Relaxed surfaces of NaGeZn (P-6m2)

Miller indices refer to the conventional cell with roughly a = 4.4 Å, c = 10.9 Å. A slab's termination, or an adsorbate's site, needn't be the most stable one. Unless it was free, the lattice is the bulk crystal's, which may come from another functional.

A (0001) slab (6 Ge, 6 Na and 6 Zn atoms), relaxed in r2SCAN with the first 9 atoms held:
18
Lattice="4.383 0 0 -2.1915 3.7958 0 0 0 34.0163" pbc="T T F"
Na 0 0 12.711
Ge 2.192 1.265 14.468
Zn 0 2.531 14.468
Na 0 0 16.225
Zn 2.192 1.265 17.791
Ge 0 2.531 18.308
Na 0 0 19.659
Ge 0 2.531 21.009
Zn 2.192 1.265 21.526
Zn 2.192 1.265 7.634
Ge 0 2.531 7.926
Na 0 0 9.252
Ge 0 2.531 10.604
Zn 2.192 1.265 11.133
Na 0 0 23.113
Ge 2.192 1.265 24.902
Zn 0 2.531 24.929
Na 0 0 26.6

A (10-13) slab (15 Ge, 15 Na and 15 Zn atoms), relaxed in r2SCAN with the first 13 atoms held:
45
Lattice="4.383 0 0 2.1915 15.4093 0 0 0 26.2833" pbc="T T F"
Zn 2.192 6.671 10.999
Ge 4.383 1.627 11.1
Zn 4.383 11.992 11.201
Ge 4.383 9.774 12.525
Zn 2.192 15.166 12.805
Ge 2.192 5.149 13.086
Na 4.383 6.994 13.231
Na 2.192 12.113 13.212
Na 2.192 1.876 13.251
Zn 4.383 3.866 13.556
Ge 4.383 14.231 13.658
Zn 2.192 9.187 13.759
Ge 2.192 6.969 15.082
Na 4.383 2.522 7.618
Na 4.383 12.942 7.587
Ge 2.192 10.907 8.013
Ge 2.192 0.543 8.133
Zn 4.383 5.45 8.104
Na 2.192 7.797 8.091
Zn 4.383 9.912 8.733
Ge 2.192 4.848 8.803
Zn 2.192 14.994 8.805
Zn 2.192 2.416 9.913
Ge 2.192 12.593 9.899
Ge 4.383 7.963 10.535
Na 2.192 9.807 10.752
Na 4.383 14.796 10.808
Na 4.383 4.598 10.861
Na 4.383 9.702 15.649
Na 2.192 14.896 15.637
Ge 4.383 2.437 15.788
Na 2.192 4.331 15.803
Zn 4.383 12.829 15.764
Zn 4.383 6.759 16.527
Zn 2.192 1.351 16.594
Ge 2.192 11.671 16.562
Ge 4.383 4.187 17.82
Zn 2.192 9.487 17.903
Ge 4.383 14.716 18.026
Zn 2.192 13.606 18.171
Ge 4.383 8.507 18.369
Zn 2.192 3.306 18.529
Na 2.192 6.47 18.734
Na 4.383 11.522 18.824
Na 4.383 1.179 19.032
